Relaxed surfaces of CuRh4In5 (P4/m)

Miller indices refer to the conventional cell with roughly a = 7.2 Å, c = 3.2 Å. A slab's termination, or an adsorbate's site, needn't be the most stable one. Unless it was free, the lattice is the bulk crystal's, which may come from another functional.

A (210) slab (4 Cu, 20 In and 16 Rh atoms), relaxed in r2SCAN+rVV10 with the first 14 atoms held:
40
Lattice="3.1359 0 0 0 16.1153 0 0 0 26.9128" pbc="T T F"
In 1.568 2.904 11.359
Rh 0 0.658 11.686
In 1.568 14.504 12.005
Rh 0 12.234 12.323
In 1.568 9.989 12.651
Rh 0 7.739 12.958
In 1.568 5.481 13.297
Cu 0 3.223 13.616
In 1.568 0.965 13.936
Rh 0 14.822 14.274
In 1.568 12.573 14.582
Rh 0 10.327 14.909
In 1.568 8.058 15.228
Rh 0 5.788 15.546
In 1.568 13.242 7.254
Cu 0 15.348 7.452
In 1.568 9.027 7.784
Rh 0 11.196 8.102
In 1.568 4.782 8.587
Rh 0 7.014 8.648
Rh 0 2.66 9.219
In 1.568 0.431 9.277
Rh 0 14.241 9.801
In 1.568 11.949 10.116
Cu 0 9.572 10.295
In 1.568 7.342 10.754
Rh 0 5.105 11.12
In 1.568 3.571 15.858
Rh 0 1.357 16.105
In 1.568 15.227 16.482
Cu 0 13.009 16.982
In 1.568 10.67 17.072
Rh 0 8.3 17.519
Rh 0 3.839 17.988
In 1.568 6.06 18.01
In 1.568 1.703 18.624
Rh 0 15.567 18.587
Rh 0 11.327 19.128
In 1.568 13.524 19.438
In 1.568 9.17 19.679

A (210) slab (8 Cu, 40 In and 32 Rh atoms), relaxed in r2SCAN+rVV10 with the first 30 atoms held:
80
Lattice="3.1359 0 0 0 32.2307 0 0 0 27.2323" pbc="T T F"
In 1.568 2.904 11.359
In 1.568 19.019 11.359
Rh 0 0.658 11.686
Rh 0 16.773 11.686
In 1.568 14.504 12.005
In 1.568 30.619 12.005
Rh 0 12.234 12.323
Rh 0 28.35 12.323
In 1.568 9.989 12.651
In 1.568 26.104 12.651
Rh 0 7.739 12.958
Rh 0 23.855 12.958
In 1.568 5.481 13.297
In 1.568 21.596 13.297
Cu 0 3.223 13.616
Cu 0 19.338 13.616
In 1.568 0.965 13.936
In 1.568 17.081 13.936
Rh 0 14.822 14.274
Rh 0 30.937 14.274
In 1.568 12.573 14.582
In 1.568 28.688 14.582
Rh 0 10.327 14.909
Rh 0 26.443 14.909
In 1.568 8.058 15.228
In 1.568 24.173 15.228
Rh 0 5.788 15.546
Rh 0 21.903 15.546
In 1.568 3.543 15.874
In 1.568 19.658 15.874
In 1.568 29.326 7.249
In 1.568 13.433 7.544
Cu 0 31.435 7.456
In 1.568 9.087 7.778
In 1.568 25.109 7.788
Rh 0 11.28 8.093
Rh 0 27.279 8.105
In 1.568 4.809 8.596
Rh 0 7.054 8.642
In 1.568 20.854 8.59
Rh 0 23.093 8.647
Rh 0 2.675 9.22
In 1.568 16.514 9.225
Rh 0 18.729 9.234
In 1.568 0.438 9.269
Rh 0 14.281 9.709
Rh 0 30.355 9.809
In 1.568 28.061 10.112
Cu 0 9.58 10.23
In 1.568 11.914 10.155
Cu 0 25.68 10.304
In 1.568 7.364 10.751
In 1.568 23.449 10.75
Rh 0 5.118 11.114
Rh 0 21.217 11.125
Rh 0 1.345 16.108
Rh 0 17.444 16.118
In 1.568 15.198 16.481
In 1.568 31.343 16.482
Cu 0 29.112 16.928
Cu 0 12.982 17.002
In 1.568 10.648 17.077
In 1.568 26.731 17.12
Rh 0 24.437 17.423
Rh 0 8.281 17.523
Rh 0 3.833 17.998
In 1.568 6.048 18.007
Rh 0 19.887 18.012
In 1.568 22.124 17.963
In 1.568 1.707 18.642
Rh 0 15.508 18.59
In 1.568 17.753 18.636
Rh 0 31.7 18.585
Rh 0 11.281 19.14
Rh 0 27.513 19.127
In 1.568 29.683 19.444
In 1.568 13.474 19.454
In 1.568 9.129 19.688
Cu 0 23.357 19.776
In 1.568 25.466 19.984

A (310) slab (5 Cu, 25 In and 20 Rh atoms), relaxed in r2SCAN+rVV10:
50
Lattice="3.1359 0 0 0 22.7905 0 0 0 23.4817" pbc="T T F"
In 1.568 1.923 6.906
In 1.568 15.696 6.942
In 1.568 11.189 6.985
In 1.568 6.378 7.069
In 1.568 20.224 7.065
Cu 0 8.738 7.187
Rh 0 13.425 7.317
Rh 0 17.956 7.285
Rh 0 22.493 7.354
Rh 0 4.101 7.475
Cu 0 2.034 9.405
In 1.568 8.963 9.363
Rh 0 11.189 9.405
Rh 0 15.741 9.405
In 1.568 18.017 9.431
Rh 0 6.721 9.47
In 1.568 13.494 9.472
In 1.568 22.527 9.474
In 1.568 4.422 9.584
Rh 0 20.224 9.67
In 1.568 15.894 11.632
Rh 0 0.108 11.678
In 1.568 6.837 11.741
Rh 0 9.093 11.655
In 1.568 11.345 11.684
Cu 0 18.232 11.741
In 1.568 2.329 11.798
Rh 0 4.581 11.827
Rh 0 13.566 11.803
In 1.568 20.571 11.85
Rh 0 16.241 13.812
In 1.568 9.252 13.898
In 1.568 0.18 14.01
Rh 0 6.953 14.012
In 1.568 13.937 14.007
Rh 0 2.485 14.077
In 1.568 4.712 14.119
Cu 0 11.641 14.077
In 1.568 18.448 14.05
Rh 0 20.724 14.076
Rh 0 9.574 16.006
Rh 0 13.972 16.127
Rh 0 0.249 16.165
Rh 0 18.508 16.197
Cu 0 4.936 16.295
In 1.568 7.297 16.412
In 1.568 16.241 16.416
In 1.568 2.486 16.497
In 1.568 20.769 16.54
In 1.568 11.751 16.576

A (121) slab (5 Cu, 25 In and 20 Rh atoms), relaxed in r2SCAN+rVV10:
50
Lattice="7.8597 0 0 2.5023 9.2203 0 0 0 23.3488" pbc="T T F"
In 2.588 0.783 6.926
In 7.731 2.681 6.936
In 5.064 4.478 7.025
In 2.429 6.235 7.035
In 7.605 8.145 7.011
Rh 5.208 1.685 7.305
Rh 7.67 5.422 7.334
Rh 4.969 7.269 7.325
Cu 10.308 9.059 7.276
Rh 2.445 3.474 7.383
Cu 1.238 1.7 9.323
In 6.475 0.806 9.415
In 3.851 2.621 9.428
In 9 4.499 9.443
In 6.353 6.345 9.446
Rh 9.008 7.281 9.429
In 3.75 8.16 9.445
Rh 6.425 3.58 9.463
Rh 3.726 5.367 9.536
Rh 6.357 9.094 9.466
In 7.751 2.672 11.65
Rh 10.318 9.154 11.625
In 2.56 0.8 11.657
Rh 5.146 1.741 11.67
Cu 2.502 3.587 11.674
In 5.113 4.502 11.699
Rh 7.718 5.433 11.679
In 2.445 6.374 11.692
Rh 5.049 7.24 11.724
In 7.683 8.197 11.674
Rh 1.279 1.807 13.813
In 6.511 0.829 13.903
In 3.865 2.675 13.906
Rh 6.439 3.594 13.886
In 9.013 4.553 13.92
In 6.389 6.368 13.934
Rh 9.009 7.301 13.882
In 3.757 8.234 13.904
Rh 6.359 9.113 13.92
Cu 3.766 5.474 14.026
Rh 5.194 1.752 16.015
Rh 2.559 3.7 15.966
Rh 7.656 5.489 16.044
Rh 2.538 9.125 16.024
Cu 5.059 7.335 16.073
In 2.575 0.939 16.314
In 7.8 2.696 16.324
In 7.762 8.249 16.337
In 5.134 4.493 16.413
In 2.417 6.391 16.423

A (100) slab (2 Cu, 10 In and 8 Rh atoms), relaxed in r2SCAN+rVV10 with the first 8 atoms held:
20
Lattice="3.1359 0 0 0 7.207 0 0 0 28.0301" pbc="T T F"
Rh 0 5.776 11.504
In 1.568 0.724 12.215
Rh 0 2.873 12.946
In 1.568 5.045 13.653
Cu 0 0 14.377
In 1.568 2.162 15.101
Rh 0 4.334 15.808
In 1.568 6.483 16.539
Cu 0 0.202 7.428
In 1.568 2.312 7.712
Rh 0 4.241 8.741
In 1.568 6.392 9.266
Rh 0 1.366 10.054
In 1.568 3.554 10.792
Rh 0 1.396 17.237
In 1.568 3.606 17.905
Rh 0 5.83 18.74
In 1.568 0.718 19.584
Rh 0 2.868 19.933
In 1.568 4.828 20.81

A (210) slab (6 Cu, 30 In and 24 Rh atoms), relaxed in RPBE:
60
Lattice="3.1995 0 0 0 33.0887 0 0 0 24.2666" pbc="T T F"
In 1.6 29.811 7.248
Cu 0 31.984 7.421
In 1.6 13.528 7.642
In 1.6 9.171 7.901
In 1.6 25.615 7.884
Rh 0 11.38 8.346
Rh 0 27.814 8.292
In 1.6 21.217 8.541
In 1.6 4.741 8.595
Rh 0 7.011 8.583
Rh 0 23.478 8.593
In 1.6 0.328 9.228
Rh 0 2.599 9.25
In 1.6 16.798 9.158
Rh 0 19.054 9.175
Rh 0 14.544 9.764
Rh 0 31.086 9.884
In 1.6 28.775 10.309
In 1.6 12.181 10.427
Cu 0 9.731 10.517
Cu 0 26.243 10.503
In 1.6 7.362 10.73
In 1.6 23.868 10.74
In 1.6 19.423 11.349
In 1.6 2.894 11.436
Rh 0 5.128 11.426
Rh 0 21.644 11.443
Rh 0 17.095 11.626
Rh 0 0.595 11.67
In 1.6 14.89 12.133
In 1.6 31.434 12.133
Rh 0 12.685 12.641
Rh 0 29.185 12.597
Rh 0 8.136 12.824
Rh 0 24.652 12.841
In 1.6 26.886 12.831
In 1.6 10.357 12.917
In 1.6 5.912 13.527
In 1.6 22.417 13.537
Cu 0 20.049 13.749
Cu 0 3.537 13.763
In 1.6 17.599 13.839
In 1.6 1.005 13.958
Rh 0 31.783 14.383
Rh 0 15.235 14.502
Rh 0 27.181 15.017
In 1.6 29.452 15.039
Rh 0 10.726 15.091
In 1.6 12.982 15.108
Rh 0 6.302 15.673
In 1.6 8.563 15.726
Rh 0 22.769 15.684
In 1.6 25.039 15.672
Rh 0 18.4 15.921
Rh 0 1.966 15.975
In 1.6 4.165 16.383
In 1.6 20.609 16.366
In 1.6 16.252 16.625
Cu 0 30.884 16.846
In 1.6 33.058 17.019

A (210) slab with H added as an adsorbate (12 Cu, 1 H, 60 In and 48 Rh atoms), relaxed in RPBE with the first 78 atoms held:
121
Lattice="6.399 0 0 0 33.0887 0 0 0 24.2666" pbc="T T F"
In 1.6 29.811 5.998
In 4.799 29.811 5.998
Cu 0 31.984 6.171
Cu 3.2 31.984 6.171
In 1.6 13.528 6.392
In 4.799 13.528 6.392
In 1.6 25.615 6.634
In 4.799 25.615 6.634
In 1.6 9.171 6.651
In 4.799 9.171 6.651
Rh 0 27.814 7.042
Rh 3.2 27.814 7.042
Rh 0 11.38 7.096
Rh 3.2 11.38 7.096
In 1.6 4.741 7.345
In 4.799 4.741 7.345
Rh 0 7.011 7.333
Rh 3.2 7.011 7.333
In 1.6 21.217 7.291
In 4.799 21.217 7.291
Rh 0 23.478 7.343
Rh 3.2 23.478 7.343
In 1.6 16.798 7.908
In 4.799 16.798 7.908
Rh 0 19.054 7.925
Rh 3.2 19.054 7.925
In 1.6 0.328 7.978
In 4.799 0.328 7.978
Rh 0 2.599 8
Rh 3.2 2.599 8
Rh 0 14.544 8.514
Rh 3.2 14.544 8.514
Rh 0 31.086 8.634
Rh 3.2 31.086 8.634
In 1.6 28.775 9.059
In 4.799 28.775 9.059
In 1.6 12.181 9.177
In 4.799 12.181 9.177
Cu 0 9.731 9.267
Cu 3.2 9.731 9.267
Cu 0 26.243 9.253
Cu 3.2 26.243 9.253
In 1.6 7.362 9.48
In 4.799 7.362 9.48
In 1.6 23.868 9.49
In 4.799 23.868 9.49
In 1.6 19.423 10.099
In 4.799 19.423 10.099
In 1.6 2.894 10.186
In 4.799 2.894 10.186
Rh 0 5.128 10.176
Rh 3.2 5.128 10.176
Rh 0 21.644 10.193
Rh 3.2 21.644 10.193
Rh 0 0.595 10.42
Rh 3.2 0.595 10.42
Rh 0 17.095 10.376
Rh 3.2 17.095 10.376
In 1.6 14.89 10.883
In 4.799 14.89 10.883
In 1.6 31.434 10.883
In 4.799 31.434 10.883
Rh 0 29.185 11.347
Rh 3.2 29.185 11.347
Rh 0 12.685 11.391
Rh 3.2 12.685 11.391
Rh 0 8.136 11.574
Rh 3.2 8.136 11.574
Rh 0 24.652 11.591
Rh 3.2 24.652 11.591
In 1.6 26.886 11.581
In 4.799 26.886 11.581
In 1.6 10.357 11.667
In 4.799 10.357 11.667
In 1.6 5.912 12.277
In 4.799 5.912 12.277
In 1.6 22.417 12.287
In 4.799 22.417 12.287
Cu 0 3.549 12.518
Cu 3.2 3.539 12.513
Cu 0 20.057 12.507
Cu 3.2 20.055 12.508
In 1.6 17.605 12.592
In 4.799 17.605 12.592
In 1.599 1.002 12.705
In 4.8 1.002 12.705
Rh 0 31.775 13.133
Rh 3.2 31.776 13.136
Rh 0 15.24 13.249
Rh 3.2 15.234 13.256
Rh 3.2 10.716 13.843
In 1.598 12.992 13.837
In 4.801 12.992 13.837
Rh 0 27.176 13.768
Rh 3.2 27.175 13.768
In 1.6 29.444 13.789
In 4.799 29.444 13.789
Rh 0 10.741 13.937
Rh 0 6.282 14.421
Rh 3.2 6.302 14.431
Rh 0 22.767 14.435
Rh 3.2 22.768 14.435
In 1.599 25.035 14.429
In 4.8 25.035 14.429
In 1.594 8.545 14.47
In 4.805 8.545 14.47
Rh 3.2 1.949 14.725
Rh 0 1.96 14.726
Rh 0 18.405 14.676
Rh 3.2 18.401 14.677
In 1.606 4.152 15.124
In 4.793 4.152 15.124
In 1.6 20.609 15.124
In 4.799 20.609 15.124
In 1.597 16.257 15.38
In 4.802 16.257 15.38
H 0 10.793 15.525
Cu 0 30.861 15.602
Cu 3.2 30.868 15.601
In 1.595 33.034 15.746
In 4.804 33.034 15.746

A (210) slab with H added as an adsorbate (12 Cu, 1 H, 60 In and 48 Rh atoms), relaxed in RPBE with the first 78 atoms held:
121
Lattice="6.399 0 0 0 33.0887 0 0 0 24.2666" pbc="T T F"
In 1.6 29.811 5.998
In 4.799 29.811 5.998
Cu 0 31.984 6.171
Cu 3.2 31.984 6.171
In 1.6 13.528 6.392
In 4.799 13.528 6.392
In 1.6 25.615 6.634
In 4.799 25.615 6.634
In 1.6 9.171 6.651
In 4.799 9.171 6.651
Rh 0 27.814 7.042
Rh 3.2 27.814 7.042
Rh 0 11.38 7.096
Rh 3.2 11.38 7.096
In 1.6 4.741 7.345
In 4.799 4.741 7.345
Rh 0 7.011 7.333
Rh 3.2 7.011 7.333
In 1.6 21.217 7.291
In 4.799 21.217 7.291
Rh 0 23.478 7.343
Rh 3.2 23.478 7.343
In 1.6 16.798 7.908
In 4.799 16.798 7.908
Rh 0 19.054 7.925
Rh 3.2 19.054 7.925
In 1.6 0.328 7.978
In 4.799 0.328 7.978
Rh 0 2.599 8
Rh 3.2 2.599 8
Rh 0 14.544 8.514
Rh 3.2 14.544 8.514
Rh 0 31.086 8.634
Rh 3.2 31.086 8.634
In 1.6 28.775 9.059
In 4.799 28.775 9.059
In 1.6 12.181 9.177
In 4.799 12.181 9.177
Cu 0 9.731 9.267
Cu 3.2 9.731 9.267
Cu 0 26.243 9.253
Cu 3.2 26.243 9.253
In 1.6 7.362 9.48
In 4.799 7.362 9.48
In 1.6 23.868 9.49
In 4.799 23.868 9.49
In 1.6 19.423 10.099
In 4.799 19.423 10.099
In 1.6 2.894 10.186
In 4.799 2.894 10.186
Rh 0 5.128 10.176
Rh 3.2 5.128 10.176
Rh 0 21.644 10.193
Rh 3.2 21.644 10.193
Rh 0 0.595 10.42
Rh 3.2 0.595 10.42
Rh 0 17.095 10.376
Rh 3.2 17.095 10.376
In 1.6 14.89 10.883
In 4.799 14.89 10.883
In 1.6 31.434 10.883
In 4.799 31.434 10.883
Rh 0 29.185 11.347
Rh 3.2 29.185 11.347
Rh 0 12.685 11.391
Rh 3.2 12.685 11.391
Rh 0 8.136 11.574
Rh 3.2 8.136 11.574
Rh 0 24.652 11.591
Rh 3.2 24.652 11.591
In 1.6 26.886 11.581
In 4.799 26.886 11.581
In 1.6 10.357 11.667
In 4.799 10.357 11.667
In 1.6 5.912 12.277
In 4.799 5.912 12.277
In 1.6 22.417 12.287
In 4.799 22.417 12.287
Cu 3.221 3.546 12.511
Cu 6.378 3.546 12.511
Cu 0.004 20.055 12.514
Cu 3.196 20.055 12.514
In 1.6 17.599 12.59
In 4.799 17.603 12.592
In 1.6 1.065 12.668
In 4.799 0.965 12.771
Rh 0.034 31.788 13.135
Rh 3.166 31.788 13.135
Rh 0 15.234 13.246
Rh 3.2 15.234 13.246
Rh 0.001 10.731 13.841
Rh 3.198 10.731 13.841
Rh 0.091 27.183 13.84
Rh 3.109 27.183 13.84
In 4.799 29.414 13.752
In 1.6 29.56 13.764
In 1.6 12.986 13.858
In 4.799 12.985 13.857
Rh 0.004 6.315 14.422
Rh 3.195 6.315 14.422
Rh 3.221 22.737 14.441
Rh 6.377 22.737 14.441
In 1.6 24.928 14.373
In 1.6 8.577 14.498
In 4.799 8.572 14.483
In 4.799 25.047 14.453
Rh 0.021 1.988 14.733
Rh 3.179 1.988 14.733
Rh 0.002 18.381 14.679
Rh 3.197 18.381 14.679
H 1.6 27.35 14.801
In 4.799 4.181 15.103
In 1.6 20.59 15.124
In 4.799 20.572 15.132
In 1.6 4.185 15.153
In 1.6 16.236 15.377
In 4.799 16.238 15.378
In 1.6 32.927 15.507
Cu 3.55 31.04 15.599
Cu 6.049 31.04 15.599
In 4.799 0.28 16.171

A (210) slab with H added as an adsorbate (12 Cu, 1 H, 60 In and 48 Rh atoms), relaxed in RPBE with the first 78 atoms held:
121
Lattice="6.399 0 0 0 33.0887 0 0 0 24.2666" pbc="T T F"
In 1.6 29.811 5.998
In 4.799 29.811 5.998
Cu 0 31.984 6.171
Cu 3.2 31.984 6.171
In 1.6 13.528 6.392
In 4.799 13.528 6.392
In 1.6 25.615 6.634
In 4.799 25.615 6.634
In 1.6 9.171 6.651
In 4.799 9.171 6.651
Rh 0 27.814 7.042
Rh 3.2 27.814 7.042
Rh 0 11.38 7.096
Rh 3.2 11.38 7.096
In 1.6 4.741 7.345
In 4.799 4.741 7.345
Rh 0 7.011 7.333
Rh 3.2 7.011 7.333
In 1.6 21.217 7.291
In 4.799 21.217 7.291
Rh 0 23.478 7.343
Rh 3.2 23.478 7.343
In 1.6 16.798 7.908
In 4.799 16.798 7.908
Rh 0 19.054 7.925
Rh 3.2 19.054 7.925
In 1.6 0.328 7.978
In 4.799 0.328 7.978
Rh 0 2.599 8
Rh 3.2 2.599 8
Rh 0 14.544 8.514
Rh 3.2 14.544 8.514
Rh 0 31.086 8.634
Rh 3.2 31.086 8.634
In 1.6 28.775 9.059
In 4.799 28.775 9.059
In 1.6 12.181 9.177
In 4.799 12.181 9.177
Cu 0 9.731 9.267
Cu 3.2 9.731 9.267
Cu 0 26.243 9.253
Cu 3.2 26.243 9.253
In 1.6 7.362 9.48
In 4.799 7.362 9.48
In 1.6 23.868 9.49
In 4.799 23.868 9.49
In 1.6 19.423 10.099
In 4.799 19.423 10.099
In 1.6 2.894 10.186
In 4.799 2.894 10.186
Rh 0 5.128 10.176
Rh 3.2 5.128 10.176
Rh 0 21.644 10.193
Rh 3.2 21.644 10.193
Rh 0 0.595 10.42
Rh 3.2 0.595 10.42
Rh 0 17.095 10.376
Rh 3.2 17.095 10.376
In 1.6 14.89 10.883
In 4.799 14.89 10.883
In 1.6 31.434 10.883
In 4.799 31.434 10.883
Rh 0 29.185 11.347
Rh 3.2 29.185 11.347
Rh 0 12.685 11.391
Rh 3.2 12.685 11.391
Rh 0 8.136 11.574
Rh 3.2 8.136 11.574
Rh 0 24.652 11.591
Rh 3.2 24.652 11.591
In 1.6 26.886 11.581
In 4.799 26.886 11.581
In 1.6 10.357 11.667
In 4.799 10.357 11.667
In 1.6 5.912 12.277
In 4.799 5.912 12.277
In 1.6 22.417 12.287
In 4.799 22.417 12.287
Cu 0.015 3.541 12.508
Cu 3.185 3.541 12.508
Cu 0.001 20.055 12.504
Cu 3.199 20.055 12.504
In 4.799 1.049 12.645
In 1.6 17.606 12.591
In 4.799 17.607 12.592
In 1.6 0.965 12.761
Rh 3.201 15.245 13.248
Rh 6.398 15.245 13.248
Rh 3.222 31.78 13.182
Rh 6.376 31.783 13.181
In 1.599 29.444 13.703
Rh 0.003 10.739 13.84
Rh 3.197 10.74 13.84
Rh 3.219 27.198 13.764
Rh 6.379 27.197 13.764
In 1.6 12.997 13.857
In 4.799 12.993 13.856
In 4.799 29.487 13.863
Rh 3.202 6.325 14.422
Rh 6.396 6.325 14.422
Rh 0.003 22.781 14.434
Rh 3.196 22.781 14.434
In 4.799 25.043 14.435
In 1.6 25.059 14.415
In 1.6 8.579 14.494
In 4.799 8.588 14.492
Rh 3.257 1.988 14.715
Rh 6.341 1.988 14.714
Rh 0 18.41 14.675
Rh 3.199 18.41 14.675
In 1.599 4.177 15.071
In 1.6 20.618 15.123
In 4.799 20.621 15.118
In 4.799 4.203 15.168
In 1.6 16.262 15.377
In 4.799 16.264 15.378
In 4.797 32.839 15.433
Cu 0.386 30.975 15.649
Cu 2.807 30.975 15.651
In 1.598 0.35 16.09
H 1.595 30.596 16.749

A (210) slab (12 Cu, 60 In and 48 Rh atoms), relaxed in RPBE with the first 78 atoms held:
120
Lattice="6.399 0 0 0 33.0887 0 0 0 24.2666" pbc="T T F"
In 1.6 29.811 5.998
In 4.799 29.811 5.998
Cu 0 31.984 6.171
Cu 3.2 31.984 6.171
In 1.6 13.528 6.392
In 4.799 13.528 6.392
In 1.6 25.615 6.634
In 4.799 25.615 6.634
In 1.6 9.171 6.651
In 4.799 9.171 6.651
Rh 0 27.814 7.042
Rh 3.2 27.814 7.042
Rh 0 11.38 7.096
Rh 3.2 11.38 7.096
In 1.6 4.741 7.345
In 4.799 4.741 7.345
Rh 0 7.011 7.333
Rh 3.2 7.011 7.333
In 1.6 21.217 7.291
In 4.799 21.217 7.291
Rh 0 23.478 7.343
Rh 3.2 23.478 7.343
In 1.6 16.798 7.908
In 4.799 16.798 7.908
Rh 0 19.054 7.925
Rh 3.2 19.054 7.925
In 1.6 0.328 7.978
In 4.799 0.328 7.978
Rh 0 2.599 8
Rh 3.2 2.599 8
Rh 0 14.544 8.514
Rh 3.2 14.544 8.514
Rh 0 31.086 8.634
Rh 3.2 31.086 8.634
In 1.6 28.775 9.059
In 4.799 28.775 9.059
In 1.6 12.181 9.177
In 4.799 12.181 9.177
Cu 0 9.731 9.267
Cu 3.2 9.731 9.267
Cu 0 26.243 9.253
Cu 3.2 26.243 9.253
In 1.6 7.362 9.48
In 4.799 7.362 9.48
In 1.6 23.868 9.49
In 4.799 23.868 9.49
In 1.6 19.423 10.099
In 4.799 19.423 10.099
In 1.6 2.894 10.186
In 4.799 2.894 10.186
Rh 0 5.128 10.176
Rh 3.2 5.128 10.176
Rh 0 21.644 10.193
Rh 3.2 21.644 10.193
Rh 0 0.595 10.42
Rh 3.2 0.595 10.42
Rh 0 17.095 10.376
Rh 3.2 17.095 10.376
In 1.6 14.89 10.883
In 4.799 14.89 10.883
In 1.6 31.434 10.883
In 4.799 31.434 10.883
Rh 0 29.185 11.347
Rh 3.2 29.185 11.347
Rh 0 12.685 11.391
Rh 3.2 12.685 11.391
Rh 0 8.136 11.574
Rh 3.2 8.136 11.574
Rh 0 24.652 11.591
Rh 3.2 24.652 11.591
In 1.6 26.886 11.581
In 4.799 26.886 11.581
In 1.6 10.357 11.667
In 4.799 10.357 11.667
In 1.6 5.912 12.277
In 4.799 5.912 12.277
In 1.6 22.417 12.287
In 4.799 22.417 12.287
Cu 0.016 3.539 12.506
Cu 3.184 3.539 12.506
Cu 0.001 20.056 12.506
Cu 3.199 20.056 12.506
In 1.6 17.605 12.591
In 4.799 17.605 12.592
In 4.799 1.058 12.665
In 1.6 0.939 12.778
Rh 3.247 31.763 13.141
Rh 6.352 31.764 13.141
Rh 0 15.242 13.25
Rh 3.2 15.242 13.25
Rh 3.201 10.737 13.841
Rh 6.398 10.737 13.841
Rh 3.215 27.186 13.767
Rh 6.383 27.186 13.767
In 1.599 29.433 13.751
In 1.6 12.991 13.858
In 4.799 12.993 13.858
In 4.8 29.468 13.853
Rh 3.203 6.319 14.424
Rh 6.395 6.319 14.424
Rh 0.002 22.774 14.436
Rh 3.198 22.774 14.436
In 1.6 25.047 14.417
In 4.799 25.038 14.438
In 1.6 8.577 14.484
In 4.799 8.581 14.499
Rh 3.222 1.987 14.731
Rh 6.377 1.987 14.731
Rh 0 18.406 14.677
Rh 3.199 18.406 14.677
In 1.6 4.179 15.098
In 4.799 4.187 15.149
In 1.6 20.614 15.124
In 4.799 20.614 15.121
In 1.6 16.259 15.379
In 4.799 16.259 15.379
In 4.799 32.915 15.489
Cu 0.348 31.033 15.611
Cu 2.852 31.03 15.611
In 1.6 0.273 16.168
